Relaxed structures from a DFT study of these cases:
- an O vacancy with added N near the interface of amorphous HfO2 on amorphous In2O3
- an O vacancy near the interface of amorphous HfO2 on amorphous In2O3

They can include metastable forms and reference structures, such as a clean host or a free molecule. Learned potentials proposed many of the starting structures, and made any amorphous part.

A periodic cell (Hf40In52NO157, charge +1), relaxed in r2SCAN:
250
Lattice="11 0 0 0 11 0 0 0 26.2338" pbc="T T T"
O 10.892 9.519 0.034
Hf 5.454 5.568 0.239
Hf 7.707 8.204 0.221
O 5.851 9.526 0.242
O 9.514 7.193 0.283
O 10.941 4.602 0.448
In 9.819 0.247 0.627
O 1.073 0.865 0.557
O 3.796 6.557 0.551
O 7.729 0.89 0.741
In 1.738 5.742 0.7
O 2.698 3.726 0.988
O 2.798 9.721 1.14
In 5.721 0.395 1.372
In 0.754 2.914 1.371
In 4.34 8.364 1.471
O 3.776 1.326 1.587
O 6.448 7.345 1.704
O 8.653 9.364 1.698
O 9.905 2 1.875
In 10.682 8.382 1.927
In 7.934 2.878 2.001
O 5.528 4.683 2.02
O 1.465 7.332 2.149
In 2.126 0.194 2.458
O 6.096 2.073 2.631
In 4.186 3.127 2.679
O 1.023 4.819 2.9
O 8.25 4.754 2.94
O 0.176 10.249 3.091
O 5.565 10.178 3.183
O 1.357 1.994 3.27
In 7.39 9.122 3.313
In 6.502 5.929 3.383
O 4.209 7.533 3.436
In 10.125 5.34 3.576
O 9.999 7.461 3.748
In 2.336 6.489 3.831
In 10.287 1.433 3.891
O 8.253 2.01 4.073
O 3.499 4.537 4.183
In 6.328 0.955 4.526
O 7.113 7.528 4.54
O 2.648 10.582 4.496
O 4.319 2.005 4.626
In 1.58 3.625 4.643
O 10.434 3.446 4.764
In 4.191 9.072 4.867
O 7.869 10.417 4.872
In 0.782 9.625 5.05
O 6.398 4.95 5.33
O 2.218 8.079 5.353
In 8.295 3.554 5.516
O 9.184 5.489 5.649
O 1.292 5.596 5.599
In 8.97 7.532 5.628
O 10.685 0.51 5.701
In 4.772 3.694 5.82
In 3.176 0.889 6.115
O 5.066 10.686 6.125
O 6.661 2.374 6.188
O 1.811 2.567 6.429
O 10.353 8.92 6.474
In 8.973 10.574 6.605
O 4.628 7.907 6.651
In 6.075 6.347 6.918
In 10.744 4.911 6.96
In 2.611 6.717 7.031
O 4.203 5.215 7.25
O 7.574 7.895 7.16
In 0.295 1.623 7.534
O 4.192 2.312 7.474
O 9.581 3.134 7.461
O 1.843 10.885 7.575
In 5.996 1.301 7.824
In 5.74 9.308 7.829
O 7.405 10.697 7.972
O 1.525 4.967 8.178
O 10.094 6.495 8.199
O 10.111 0.118 8.401
In 0.364 9.274 8.547
In 2.987 3.606 8.567
O 7.225 5.234 8.563
O 1.676 7.673 8.62
In 8.322 7.189 9.029
O 4.707 10.897 8.976
O 6.007 7.59 9.153
In 8.46 3.557 9.345
O 1.477 2.17 9.37
In 2.673 0.316 9.53
O 6.792 2.2 9.501
In 0.593 6.048 9.687
O 9.562 8.85 9.717
In 8.662 10.923 9.966
O 10.184 4.479 10.08
In 5.818 5.415 10.132
O 4.202 4.129 10.158
O 1.363 9.961 10.41
O 9.285 1.909 10.69
O 6.788 10.261 10.674
In 5.618 1.016 10.836
O 3.803 7.667 10.898
In 0.216 2.911 11.037
In 5.95 8.416 11.069
O 7.864 7.234 11.196
O 3.611 1.026 11.281
O 7.344 4.393 11.373
O 1.546 4.664 11.425
O 0.503 7.132 11.464
N 4.64 6.697 11.736
In 9.706 8.305 11.81
In 2.039 8.569 11.776
In 3.498 4.904 12.039
O 9.056 10.318 12.066
In 8.202 2.699 12.447
O 6.696 1.282 12.558
O 0.9 1.65 12.707
In 7.829 5.8 12.845
O 10.087 3.777 12.885
In 3.001 1.92 13.041
In 0.235 5.517 12.983
O 4.458 3.363 13.111
O 5.938 8.908 13.06
O 0.249 9.055 13.301
In 7.29 10.435 13.345
O 9.521 6.853 13.396
In 10.511 10.995 13.38
O 3.151 8.791 13.509
O 9.259 1.598 14.029
O 3.853 5.692 14.118
O 1.512 3.995 14.172
Hf 4.724 7.631 14.187
O 7.252 3.601 14.261
O 6.385 6.125 14.278
O 3.736 0.769 14.558
Hf 0.107 2.667 14.624
O 8.773 9.376 14.722
Hf 5.291 4.173 14.822
O 0.703 6.421 14.827
In 2.318 10.215 14.801
O 0.633 0.551 15.111
O 6.949 0.395 15.232
Hf 10.412 8.039 15.19
Hf 2.367 5.489 15.567
O 5.883 8.318 15.612
Hf 7.959 2.238 15.664
O 9.697 3.663 15.702
O 1.157 8.845 15.802
O 3.527 3.753 15.925
O 9.057 6.525 16.14
O 3.334 7.194 16.114
Hf 4.9 0.571 16.295
O 5.893 2.602 16.272
Hf 7.023 6.916 16.384
O 3.672 9.919 16.463
O 9.24 0.853 16.62
O 0.92 2.488 16.588
O 5.718 5.323 16.587
Hf 8.153 10.122 16.578
O 9.943 9.112 16.983
Hf 9.345 4.814 17.297
Hf 0.16 0.821 17.447
O 1.818 5.067 17.443
Hf 2.426 8.523 17.354
O 8.042 3.262 17.514
O 6.311 10.822 17.536
O 7.451 8.43 17.607
O 3.659 1.24 17.704
Hf 2.585 3.108 17.692
Hf 6.245 4.036 18.004
O 0.774 7.432 18.134
O 1.322 10.294 18.101
O 7.585 5.69 18.224
O 4.401 3.553 18.553
O 10.607 4.502 18.765
O 8.561 10.274 18.838
O 10.082 1.575 19.046
O 1.49 1.675 18.957
Hf 10.248 8.657 18.98
Hf 6.585 9.668 19.138
O 3.186 8.995 19.256
Hf 2.915 0.118 19.404
Hf 1.259 5.833 19.375
O 5.822 7.864 19.492
O 2.126 3.878 19.674
O 3.208 6.228 19.651
O 9.067 7.303 19.831
O 4.962 10.723 19.908
Hf 0.223 2.966 20.134
O 6.167 4.495 20.087
Hf 7.161 6.438 20.227
Hf 8.957 0.586 20.437
O 10.546 10.011 20.425
Hf 4.1 3.705 20.53
O 7.217 1.809 20.584
O 0.495 7.543 20.623
Hf 4.04 7.654 20.604
O 3.679 1.723 20.774
O 7.202 10.257 21.056
O 0.298 4.977 21.173
O 1.998 10.745 21.246
O 9.584 2.517 21.336
O 8.461 5.175 21.28
Hf 5.627 0.797 21.514
O 5.512 6.624 21.598
Hf 7.479 3.505 21.81
Hf 9.903 6.592 21.847
Hf 0.897 9.142 21.844
O 1.088 2.5 21.994
O 3.211 4.745 21.992
O 7.838 7.62 21.979
O 5.389 2.881 22.133
O 2.792 8.034 22.141
O 9.284 0.177 22.407
O 10.027 8.567 22.691
O 4.279 10.951 22.733
Hf 2.499 1.101 22.824
Hf 8.047 9.589 22.899
Hf 1.319 4.488 23.019
O 6.516 4.768 23.232
O 0.599 6.481 23.229
Hf 10.246 1.81 23.281
Hf 6.6 6.779 23.423
O 6.792 0.314 23.523
O 8.224 2.764 23.489
Hf 4.472 4.413 23.599
O 6.185 8.814 23.658
O 0.825 0.579 23.773
O 3.017 2.843 23.815
O 9.128 6.319 23.892
O 1.182 9.026 23.904
O 10.759 3.688 24.011
O 4.664 6.409 24.133
Hf 2.665 7.31 24.116
O 2.521 5.245 24.479
Hf 5.055 10.319 24.535
Hf 10.471 7.89 24.724
O 8.591 9.063 24.826
O 3.149 0.456 24.863
O 9.391 1.144 25.026
O 3.55 8.937 24.962
Hf 7.455 1.778 25.086
In 9.387 4.773 25.322
O 4.968 3.899 25.507
O 6.929 6.566 25.496
O 5.495 1.162 25.568
O 1.254 7.329 25.643
Hf 1.806 10.132 25.59
In 3.549 2.276 25.871
O 7.867 3.574 26.152

A periodic cell (Hf40In52NO157, charge +1), relaxed in r2SCAN:
250
Lattice="11 0 0 0 11 0 0 0 26.2338" pbc="T T T"
O 10.888 9.515 0.033
Hf 7.707 8.193 0.216
O 5.853 9.515 0.245
Hf 5.496 5.548 0.271
O 9.515 7.177 0.27
O 10.958 4.598 0.438
O 3.827 6.53 0.543
In 9.824 0.249 0.626
O 1.072 0.856 0.564
O 7.731 0.889 0.742
In 1.764 5.73 0.651
O 2.706 3.716 0.993
O 2.8 9.704 1.142
In 5.724 0.381 1.377
In 0.758 2.916 1.388
In 4.344 8.344 1.46
O 3.777 1.311 1.591
O 6.458 7.298 1.684
O 8.657 9.349 1.692
O 9.906 1.998 1.882
In 10.693 8.36 1.92
In 7.932 2.874 2.013
O 5.544 4.657 2.046
O 1.474 7.296 2.127
In 2.127 0.179 2.461
O 6.097 2.054 2.638
In 4.188 3.108 2.69
O 1.018 4.788 2.906
O 8.248 4.741 2.97
O 0.183 10.223 3.084
O 5.573 10.161 3.187
O 1.359 1.975 3.275
In 7.41 9.127 3.315
In 6.495 5.926 3.407
O 4.222 7.509 3.423
In 10.132 5.326 3.591
In 2.34 6.462 3.815
O 10.016 7.449 3.75
In 10.287 1.423 3.898
O 8.253 1.999 4.078
O 3.501 4.524 4.187
In 6.328 0.944 4.533
O 7.129 7.534 4.533
O 2.655 10.561 4.497
O 4.319 1.993 4.636
In 1.583 3.605 4.649
O 10.434 3.429 4.778
In 4.197 9.053 4.856
O 7.877 10.414 4.876
In 0.785 9.598 5.042
O 2.221 8.051 5.334
O 6.392 4.955 5.354
In 8.289 3.547 5.515
O 1.289 5.576 5.598
In 8.972 7.514 5.63
O 10.695 0.485 5.697
O 9.189 5.474 5.661
In 4.769 3.683 5.831
In 3.177 0.868 6.122
O 5.072 10.679 6.131
O 6.653 2.372 6.191
O 1.813 2.531 6.418
O 10.361 8.898 6.475
O 4.627 7.896 6.632
In 8.986 10.555 6.606
In 10.747 4.877 6.967
In 6.056 6.333 6.966
In 2.606 6.692 7.019
O 7.582 7.869 7.174
O 4.194 5.194 7.262
In 0.306 1.599 7.533
O 4.189 2.302 7.493
O 9.572 3.101 7.454
O 1.85 10.855 7.582
In 5.994 1.282 7.818
In 5.742 9.294 7.825
O 7.413 10.688 7.962
O 1.532 4.926 8.173
O 10.137 6.486 8.193
O 10.134 0.085 8.402
In 3.011 3.599 8.608
O 7.221 5.225 8.587
O 1.702 7.641 8.628
In 0.374 9.229 8.553
In 8.357 7.141 9.014
O 4.704 10.877 8.985
O 5.936 7.582 9.133
In 8.446 3.528 9.335
O 1.484 2.144 9.368
In 2.666 0.287 9.538
O 6.777 2.184 9.501
In 0.623 6.002 9.696
O 9.552 8.827 9.718
O 10.174 4.444 10.039
In 8.68 10.899 9.951
O 4.194 4.187 10.204
In 5.844 5.423 10.19
O 1.393 9.898 10.422
O 6.805 10.243 10.637
O 9.283 1.877 10.684
In 5.614 0.978 10.825
In 0.203 2.89 11.019
In 6.08 8.385 11.081
O 3.373 6.969 11.218
O 7.881 7.144 11.178
O 3.608 1.042 11.27
O 7.359 4.353 11.374
O 1.497 4.604 11.421
O 0.424 7.092 11.454
N 4.8 6.791 11.764
In 9.667 8.277 11.817
In 1.969 8.505 11.842
In 3.445 4.945 12.051
O 9.06 10.305 12.065
In 8.195 2.657 12.427
O 6.674 1.267 12.555
O 0.889 1.655 12.706
O 10.036 3.793 12.89
In 7.873 5.686 12.905
In 3 1.94 13.027
In 0.217 5.506 12.981
O 4.444 3.397 13.112
O 6.015 8.931 13.076
O 0.247 9.033 13.289
O 9.493 6.857 13.426
In 7.322 10.463 13.38
In 10.518 10.983 13.38
O 3.204 8.87 13.464
O 9.249 1.589 14.024
O 3.811 5.736 14.066
Hf 4.755 7.654 14.127
O 7.26 3.63 14.241
O 1.492 4.005 14.17
O 6.382 6.128 14.276
O 3.736 0.812 14.564
Hf 0.099 2.669 14.621
O 8.804 9.415 14.734
Hf 5.282 4.202 14.808
O 0.699 6.439 14.81
In 2.339 10.242 14.798
O 0.633 0.556 15.104
O 6.955 0.421 15.249
Hf 10.411 8.049 15.199
Hf 2.357 5.516 15.56
O 5.865 8.321 15.6
Hf 7.959 2.264 15.662
O 9.693 3.677 15.7
O 1.165 8.865 15.783
O 3.525 3.793 15.916
O 9.056 6.544 16.149
O 3.323 7.2 16.12
Hf 4.902 0.595 16.297
O 5.891 2.634 16.252
Hf 7.011 6.936 16.379
O 3.679 9.941 16.461
O 9.245 0.887 16.623
O 0.922 2.496 16.577
O 5.707 5.346 16.585
Hf 8.165 10.152 16.594
O 9.954 9.137 16.991
Hf 9.34 4.831 17.299
Hf 2.427 8.54 17.345
O 1.795 5.079 17.433
Hf 0.162 0.837 17.451
O 8.034 3.28 17.512
O 6.313 10.851 17.545
O 7.447 8.457 17.593
O 3.662 1.264 17.702
Hf 2.58 3.132 17.686
Hf 6.235 4.058 17.997
O 0.774 7.45 18.125
O 1.328 10.313 18.097
O 7.579 5.707 18.22
O 4.394 3.575 18.548
O 10.598 4.516 18.767
O 8.561 10.292 18.839
O 1.49 1.696 18.952
Hf 10.25 8.671 18.983
O 10.083 1.589 19.051
Hf 6.583 9.685 19.138
O 3.188 9.013 19.244
Hf 2.916 0.137 19.4
Hf 1.254 5.849 19.369
O 5.823 7.878 19.476
O 3.202 6.243 19.642
O 2.123 3.897 19.669
O 9.062 7.32 19.827
O 4.96 10.734 19.912
Hf 0.221 2.982 20.136
O 6.164 4.505 20.083
Hf 7.16 6.451 20.222
Hf 8.955 0.602 20.442
O 10.547 10.028 20.424
Hf 4.098 3.721 20.529
O 7.215 1.821 20.588
O 0.491 7.558 20.614
Hf 4.038 7.672 20.587
O 3.681 1.739 20.768
O 7.202 10.27 21.056
O 0.295 4.99 21.172
O 1.998 10.763 21.241
O 9.582 2.53 21.34
O 8.459 5.186 21.273
Hf 5.625 0.812 21.516
O 5.509 6.639 21.575
Hf 7.476 3.519 21.812
Hf 9.902 6.602 21.845
Hf 0.897 9.158 21.839
O 1.09 2.517 21.991
O 3.207 4.754 21.995
O 7.835 7.629 21.979
O 5.386 2.894 22.134
O 2.791 8.059 22.122
O 9.281 0.19 22.409
O 10.027 8.577 22.686
O 4.277 10.968 22.737
Hf 2.493 1.112 22.827
Hf 8.046 9.599 22.899
Hf 1.317 4.498 23.02
O 6.508 4.784 23.224
O 0.619 6.501 23.215
Hf 10.241 1.825 23.284
Hf 6.574 6.797 23.408
O 6.792 0.326 23.528
O 8.215 2.777 23.494
Hf 4.468 4.421 23.606
O 6.178 8.831 23.648
O 0.818 0.596 23.77
O 3.016 2.85 23.82
O 9.156 6.323 23.886
O 1.182 9.045 23.895
O 10.753 3.703 24.006
O 4.639 6.428 24.083
Hf 2.662 7.321 24.091
O 2.51 5.253 24.494
Hf 5.05 10.326 24.534
Hf 10.475 7.898 24.716
O 8.589 9.061 24.823
O 3.142 0.457 24.867
O 9.389 1.159 25.03
O 3.551 8.939 24.955
Hf 7.452 1.788 25.092
In 9.389 4.789 25.334
O 4.975 3.903 25.508
O 6.923 6.568 25.471
O 5.493 1.161 25.577
O 1.265 7.351 25.635
Hf 1.808 10.124 25.597
In 3.552 2.274 25.875
O 7.859 3.593 26.165

A periodic cell (Hf40In52NO157, charge +1), relaxed in r2SCAN:
250
Lattice="11 0 0 0 11 0 0 0 26.2338" pbc="T T T"
O 10.937 9.503 0.043
Hf 5.368 5.531 0.151
Hf 7.76 8.236 0.242
O 5.883 9.508 0.239
O 9.545 7.19 0.283
O 10.996 4.609 0.477
In 9.853 0.233 0.592
O 1.143 0.853 0.551
O 7.756 0.895 0.736
O 3.815 6.604 0.663
In 1.749 5.801 0.805
O 2.76 3.748 0.987
O 2.866 9.705 1.13
In 5.762 0.4 1.373
In 0.824 2.906 1.376
O 3.824 1.335 1.589
In 4.439 8.403 1.583
O 8.722 9.417 1.708
O 9.977 1.967 1.837
O 6.619 7.512 1.898
In 8.005 2.836 1.977
O 5.579 4.728 1.956
In 10.697 8.431 1.99
O 1.463 7.384 2.263
In 2.188 0.178 2.451
O 6.136 2.11 2.618
In 4.231 3.175 2.669
O 8.374 4.723 2.864
O 1.128 4.857 2.905
O 0.254 10.242 3.164
O 5.66 10.178 3.159
O 1.437 1.992 3.277
In 6.676 5.882 3.301
In 7.451 9.032 3.353
O 4.271 7.613 3.549
In 10.216 5.33 3.577
O 9.85 7.429 3.712
In 10.357 1.366 3.852
In 2.424 6.529 3.911
O 8.314 1.935 4.029
O 3.563 4.602 4.228
In 6.383 0.945 4.482
O 2.731 10.573 4.476
O 4.327 2.095 4.58
O 10.489 3.407 4.634
In 1.638 3.641 4.659
O 7.117 7.441 4.698
O 7.907 10.332 4.9
In 4.288 9.133 5.014
O 6.535 4.854 5.19
In 0.918 9.666 5.171
In 8.396 3.486 5.479
O 2.34 8.079 5.485
O 1.339 5.592 5.646
O 10.681 0.439 5.683
O 9.322 5.422 5.715
In 9.072 7.456 5.708
In 4.899 3.694 5.824
In 3.222 0.951 6.04
O 5.128 10.868 6.004
O 6.746 2.328 6.194
O 1.81 2.574 6.481
In 6.197 6.513 6.512
O 10.434 8.847 6.49
In 8.985 10.471 6.627
O 4.773 8.059 6.841
In 10.83 4.855 7.099
In 2.755 6.671 7.111
O 4.551 5.293 7.244
O 9.695 2.946 7.279
O 7.699 7.732 7.346
O 1.898 10.851 7.422
In 0.313 1.44 7.491
O 4.266 2.338 7.454
In 5.965 1.082 7.684
O 7.41 10.535 8.021
O 1.712 4.945 8.161
O 10.312 6.544 8.304
O 7.562 4.87 8.38
In 5.9 8.999 8.43
O 10.106 10.966 8.415
In 2.821 3.3 8.565
In 0.25 8.931 8.595
O 1.853 7.603 8.717
O 4.621 10.753 8.884
In 8.578 3.16 9.093
In 8.402 6.809 9.151
In 5.742 4.855 9.342
O 6.039 7.009 9.345
O 1.39 1.96 9.384
O 6.743 1.967 9.436
In 2.575 0.096 9.47
O 10.349 4.226 9.677
O 9.486 8.719 9.739
In 0.819 5.906 9.785
In 8.568 10.679 9.944
O 4.016 4.113 10.039
O 1.317 9.764 10.386
O 6.548 9.6 10.461
In 5.538 0.545 10.691
O 9.211 1.797 10.673
In 0.15 2.877 11.035
O 3.552 0.901 11.196
O 6.723 4.296 11.253
O 8.139 6.945 11.262
O 3.707 7.158 11.359
In 5.908 7.529 11.411
O 1.573 4.588 11.472
O 0.509 7.073 11.481
In 9.749 8.238 11.833
In 2.112 8.455 11.812
In 3.726 5.127 11.905
O 8.883 10.193 12.039
N 5.992 5.315 12.184
In 7.939 2.58 12.264
O 6.63 0.935 12.353
O 9.634 4.157 12.571
O 0.811 1.772 12.746
In 2.971 1.957 12.878
In 0.251 5.501 13.011
In 8.039 5.612 12.984
O 4.156 3.541 13.215
O 5.874 8.587 13.213
O 0.265 9.149 13.277
In 7.164 10.179 13.374
In 10.268 10.956 13.443
O 3.149 9.019 13.512
O 9.614 6.947 13.554
O 9.221 1.714 13.89
O 7.085 3.392 14.026
O 4.099 6.07 14.238
O 1.312 4.084 14.294
O 3.584 0.912 14.549
Hf 0.067 2.628 14.705
Hf 5.367 4.387 14.69
O 0.907 6.592 14.694
O 8.838 9.455 14.731
O 7.031 5.878 14.776
Hf 4.493 8.106 14.786
In 2.171 10.345 14.761
O 6.886 0.398 15.14
O 0.476 0.541 15.121
Hf 10.481 8.035 15.167
Hf 7.891 2.286 15.571
O 9.605 3.727 15.587
Hf 2.435 5.534 15.555
O 6.186 8.416 15.824
O 1.191 8.862 15.812
O 3.518 3.848 15.906
O 3.84 9.752 16.071
Hf 4.872 0.65 16.17
O 5.867 2.65 16.207
O 9.33 6.635 16.379
O 3.332 7.211 16.358
O 9.134 0.952 16.527
Hf 7.156 6.86 16.515
O 0.829 2.44 16.61
Hf 8.096 10.19 16.555
O 5.621 5.411 16.695
O 10.102 9.615 17.024
Hf 9.382 4.777 17.298
Hf 0.064 0.696 17.43
O 7.996 3.288 17.433
O 1.703 5.092 17.372
O 6.198 10.72 17.443
Hf 2.299 8.545 17.463
O 3.632 1.195 17.595
Hf 2.541 3.135 17.63
O 7.884 8.439 17.767
O 1.571 10.423 17.926
Hf 6.187 4.037 17.956
O 0.659 7.535 18.188
O 7.634 5.643 18.252
O 4.37 3.442 18.535
O 10.588 4.459 18.795
Hf 9.914 8.627 18.825
O 8.4 10.486 18.806
O 10.083 1.544 19.035
O 1.493 1.683 18.952
Hf 6.535 9.704 19.127
O 3.226 9.053 19.262
Hf 2.929 0.174 19.397
Hf 1.194 5.841 19.4
O 5.85 7.842 19.415
O 2.115 3.91 19.625
O 3.136 6.298 19.58
O 9.063 7.178 19.911
O 4.979 10.801 19.883
Hf 0.238 2.929 20.127
O 6.103 4.493 20.067
Hf 7.139 6.405 20.253
O 10.464 9.886 20.26
Hf 8.927 0.613 20.432
Hf 4.08 3.665 20.504
O 7.2 1.797 20.596
Hf 4.039 7.646 20.58
O 0.522 7.415 20.716
O 3.638 1.712 20.814
O 7.171 10.219 21.065
O 0.291 4.918 21.196
O 1.925 10.73 21.209
O 9.583 2.49 21.325
O 8.43 5.13 21.306
Hf 5.631 0.777 21.553
O 5.5 6.658 21.615
Hf 7.458 3.478 21.823
Hf 0.852 9.094 21.776
Hf 9.889 6.537 21.865
O 1.081 2.466 21.995
O 3.203 4.731 21.953
O 7.828 7.59 22.003
O 5.375 2.859 22.138
O 2.789 8.006 22.113
O 9.328 0.119 22.37
O 10.024 8.527 22.677
O 4.265 10.884 22.712
Hf 2.486 1.052 22.815
Hf 8.057 9.557 22.886
Hf 1.312 4.44 23.032
O 6.501 4.753 23.232
Hf 10.248 1.775 23.269
O 0.545 6.411 23.308
O 6.785 0.296 23.49
O 8.223 2.724 23.471
Hf 6.636 6.752 23.475
Hf 4.452 4.382 23.564
O 6.217 8.783 23.69
O 0.824 0.561 23.792
O 2.993 2.814 23.8
O 9.057 6.302 23.923
O 1.183 8.991 23.868
O 10.757 3.643 24.035
Hf 2.664 7.291 24.091
O 4.69 6.363 24.2
O 2.553 5.228 24.442
Hf 5.068 10.284 24.534
Hf 10.493 7.872 24.728
O 3.167 0.421 24.847
O 8.631 9.068 24.828
O 3.567 8.906 24.923
O 9.379 1.092 24.994
Hf 7.459 1.768 25.082
In 9.434 4.774 25.356
O 4.969 3.83 25.458
O 5.512 1.124 25.558
O 6.891 6.594 25.599
Hf 1.844 10.078 25.586
O 1.305 7.34 25.664
In 3.544 2.233 25.867
O 7.916 3.546 26.13

A periodic cell (Hf40In52NO157, charge +1), relaxed in r2SCAN:
250
Lattice="11 0 0 0 11 0 0 0 26.2338" pbc="T T T"
O 10.916 9.506 0.026
Hf 5.402 5.485 0.168
O 9.54 7.194 0.296
Hf 7.758 8.206 0.254
O 5.846 9.506 0.261
O 1.112 0.864 0.547
O 10.95 4.59 0.484
In 9.826 0.225 0.623
O 3.808 6.536 0.585
O 7.734 0.884 0.748
In 1.742 5.748 0.748
O 2.733 3.719 0.988
O 2.811 9.721 1.118
In 5.74 0.383 1.394
In 0.791 2.893 1.376
In 4.349 8.358 1.452
O 3.805 1.323 1.601
O 8.699 9.418 1.716
O 9.939 1.967 1.868
O 6.592 7.502 1.87
In 10.714 8.419 1.939
In 7.969 2.85 1.987
O 5.56 4.709 1.986
O 1.479 7.356 2.175
In 2.154 0.193 2.447
O 6.121 2.087 2.629
In 4.224 3.136 2.694
O 8.329 4.753 2.841
O 1.106 4.847 2.906
O 0.235 10.254 3.128
O 1.401 2.002 3.284
In 6.623 5.913 3.326
In 7.407 9.074 3.347
O 5.619 10.223 3.256
O 4.224 7.595 3.426
In 10.181 5.327 3.519
O 9.942 7.443 3.676
In 10.314 1.407 3.89
In 2.384 6.534 3.858
O 8.284 2.013 4.07
O 3.554 4.562 4.22
In 6.383 0.977 4.548
O 2.708 10.64 4.509
O 4.374 2.047 4.648
O 10.473 3.442 4.693
In 1.618 3.642 4.663
O 7.126 7.474 4.653
In 4.243 9.143 4.857
O 7.897 10.385 4.918
In 0.869 9.693 5.111
O 6.516 4.929 5.246
O 2.285 8.116 5.385
In 8.381 3.559 5.528
O 9.294 5.505 5.633
O 1.39 5.617 5.619
In 9.106 7.544 5.612
O 10.646 0.481 5.71
In 4.866 3.767 5.822
In 3.226 0.934 6.138
O 6.733 2.402 6.211
O 5.115 10.766 6.204
O 1.783 2.575 6.49
O 10.473 8.903 6.489
O 4.707 8.004 6.613
In 6.284 6.564 6.655
In 8.936 10.445 6.693
In 10.81 5.004 7.008
In 2.767 6.748 7.065
O 7.78 8.07 7.164
O 4.546 5.338 7.327
O 4.213 2.427 7.426
O 9.657 3.17 7.413
In 0.231 1.555 7.505
O 1.881 10.899 7.586
In 5.998 1.41 7.85
In 5.7 9.41 7.934
O 1.628 5.022 8.14
O 7.383 10.814 8.125
O 7.439 5.266 8.349
O 10.198 6.545 8.304
O 10.085 0.074 8.41
In 2.737 3.384 8.532
In 0.404 9.192 8.565
O 1.82 7.668 8.656
O 4.682 0.053 9.014
In 8.334 7.205 9.068
O 6.066 7.702 9.076
In 8.567 3.585 9.272
In 5.651 4.818 9.347
O 1.311 2.059 9.402
O 6.549 2.642 9.467
In 2.611 0.301 9.621
O 9.613 8.885 9.7
In 0.752 6.004 9.754
O 10.299 4.435 10.044
In 8.607 10.851 10.011
O 3.921 4.023 10.056
O 1.433 9.837 10.438
O 9.129 1.957 10.639
In 5.534 1.02 10.84
O 6.604 10.124 10.877
In 0.19 2.879 11.12
In 5.82 7.992 11.114
O 3.804 7.203 11.243
O 8.012 7.434 11.202
O 3.534 1.121 11.332
N 6.026 5.496 11.376
O 7.393 4.625 11.474
O 1.659 4.674 11.512
O 0.56 7.136 11.482
In 2.203 8.447 11.778
In 9.842 8.357 11.794
In 3.803 5.155 11.897
O 9.038 10.332 12.033
O 6.685 1.312 12.483
In 8.142 2.799 12.473
O 0.85 1.626 12.761
O 10.103 3.76 12.872
In 7.656 6.216 12.892
In 0.261 5.498 12.965
In 2.921 2.16 13.061
In 7.137 10.324 13.126
O 4.416 3.541 13.168
O 5.987 8.531 13.158
O 0.295 9.091 13.332
O 9.569 6.891 13.424
O 3.236 8.93 13.508
In 10.293 10.911 13.565
O 9.196 1.633 14.01
O 3.966 5.98 14.128
O 1.525 3.944 14.23
O 7.178 3.531 14.275
O 3.596 0.904 14.572
Hf 0.072 2.641 14.616
O 6.541 6.108 14.6
O 8.826 9.407 14.611
Hf 4.625 7.971 14.705
In 2.224 10.296 14.713
Hf 5.344 4.27 14.834
O 0.767 6.416 14.786
O 6.863 0.313 15.105
Hf 10.46 8.014 15.14
O 0.525 0.53 15.169
Hf 2.421 5.479 15.53
Hf 7.906 2.169 15.65
O 9.651 3.62 15.682
O 1.221 8.795 15.747
O 6.277 8.453 15.82
O 3.557 3.802 15.926
O 3.869 9.676 16.049
Hf 4.887 0.554 16.178
O 9.152 6.486 16.243
O 5.873 2.544 16.287
O 3.397 7.137 16.31
Hf 7.133 6.808 16.531
Hf 8.048 10.014 16.462
O 9.136 0.769 16.567
O 0.867 2.45 16.609
O 5.702 5.295 16.733
O 10 9.252 16.878
Hf 9.371 4.706 17.318
Hf 0.105 0.743 17.396
O 1.768 5.045 17.39
Hf 2.33 8.499 17.387
O 8.035 3.18 17.517
O 6.245 10.691 17.467
O 3.63 1.111 17.609
Hf 2.558 3.088 17.651
O 7.799 8.329 17.802
O 1.493 10.355 17.912
Hf 6.237 3.932 18.036
O 0.697 7.467 18.149
O 7.64 5.576 18.289
O 4.393 3.378 18.558
O 10.617 4.437 18.794
Hf 9.939 8.585 18.829
O 8.491 10.342 18.805
O 1.496 1.639 18.95
O 10.081 1.53 19.027
Hf 6.573 9.646 19.124
O 3.195 8.996 19.226
Hf 2.921 0.111 19.381
Hf 1.225 5.806 19.382
O 5.833 7.806 19.43
O 2.126 3.858 19.64
O 3.172 6.227 19.612
O 9.073 7.153 19.91
O 4.97 10.711 19.894
Hf 0.237 2.901 20.131
O 6.111 4.447 20.106
Hf 7.14 6.376 20.26
O 10.502 9.86 20.268
Hf 8.95 0.559 20.415
Hf 4.077 3.626 20.519
O 7.207 1.759 20.578
Hf 4.039 7.623 20.574
O 0.525 7.385 20.684
O 3.65 1.662 20.803
O 7.192 10.198 21.054
O 0.296 4.883 21.197
O 1.938 10.694 21.218
O 9.585 2.453 21.331
O 8.435 5.097 21.308
Hf 5.63 0.736 21.531
O 5.497 6.625 21.614
Hf 7.462 3.44 21.823
Hf 0.857 9.057 21.763
Hf 9.902 6.5 21.854
O 1.082 2.427 21.998
O 3.202 4.696 21.97
O 7.824 7.56 22
O 5.378 2.816 22.145
O 2.792 7.98 22.116
O 9.334 0.087 22.366
O 10.023 8.493 22.666
O 4.27 10.863 22.717
Hf 2.492 1.026 22.81
Hf 8.056 9.528 22.886
Hf 1.318 4.411 23.032
O 6.503 4.723 23.235
Hf 10.246 1.739 23.275
O 0.561 6.39 23.285
O 6.789 0.27 23.497
O 8.229 2.704 23.482
Hf 6.618 6.731 23.467
Hf 4.455 4.356 23.571
O 6.204 8.763 23.687
O 0.834 0.535 23.814
O 2.99 2.792 23.802
O 9.079 6.272 23.924
O 1.176 8.97 23.86
O 10.764 3.608 24.037
Hf 2.66 7.267 24.092
O 4.68 6.34 24.175
O 2.539 5.202 24.46
Hf 5.062 10.271 24.535
Hf 10.482 7.845 24.715
O 3.17 0.409 24.845
O 8.615 9.034 24.821
O 3.551 8.887 24.946
O 9.372 1.067 25.007
Hf 7.447 1.737 25.084
In 9.414 4.718 25.328
O 4.965 3.804 25.469
O 5.502 1.105 25.566
O 6.893 6.572 25.585
O 1.277 7.308 25.645
Hf 1.808 10.093 25.552
In 3.527 2.219 25.871
O 7.879 3.533 26.131
